Relaxed point defects in Ni2Mn3O8 (C2/m)

Each is one defect in a periodic cell, named by the atoms that it adds and removes. Nearby atoms may have rearranged, and its site needn't be the most stable one. Unless it was free, the lattice is the bulk crystal's, which may come from another functional.

One interstitial O atom (Mn12Ni8O33, net moment 20 μB), relaxed in PBEsol with the lattice free:
53
Lattice="-0.5408 -5.7133 4.853 -0.4789 5.638 4.7736 -8.1386 0.0212 -9.6797" pbc="T T T"
O -7.209 0.068 -8.153
Mn -8.31 -1.329 -7.441
Mn -8.274 1.501 -7.366
O -7.479 -1.314 -5.712
O -7.426 1.315 -5.649
Ni -6.002 -0.001 -5.059
Ni -6.725 -2.83 -4.718
Ni -6.704 2.833 -4.663
O -5.287 -1.526 -4.074
O -5.251 1.513 -4.101
O -7.789 -0.037 -3.327
O -7.742 -2.85 -3.128
O -7.861 2.811 -3.14
O -3.262 -0.022 -2.976
Mn -8.825 1.345 -2.565
Mn -8.826 -1.504 -2.549
Mn -4.359 -1.401 -2.389
Mn -4.365 1.346 -2.407
O -5.44 -0.037 -1.814
O -5.413 2.815 -1.679
O -5.39 -2.864 -1.646
O -7.925 -1.353 -0.852
O -7.921 1.273 -0.894
O -3.42 -1.568 -0.713
O -3.475 1.46 -0.688
Mn -9.109 -0.024 -0.18
Ni -6.493 -0.047 -0.232
Mn -4.592 -2.885 0.031
Mn -4.612 2.793 -0.004
Ni -2.688 -0.049 0.265
O -1.097 -1.253 0.541
O -5.778 -1.577 0.749
O -1.132 1.281 0.706
O -5.765 1.476 0.721
O -3.883 -2.925 1.727
O -3.789 2.778 1.66
O -3.765 -0.083 1.841
Mn -4.876 -1.444 2.443
Mn -4.845 1.312 2.397
O -1.744 -2.14 2.586
O -1.249 2.836 2.882
O -5.936 -0.048 3.004
O -1.205 0.106 2.994
O -1.642 -3.383 3.128
O -3.981 -1.603 4.144
O -3.898 1.457 4.07
Ni -2.356 2.794 4.446
Mn -0.514 -0.035 4.69
Ni -2.555 -2.955 4.761
Ni -3.196 -0.066 5.08
O -1.66 -1.371 5.479
O -1.663 1.256 5.452
O -1.73 -0.107 7.824
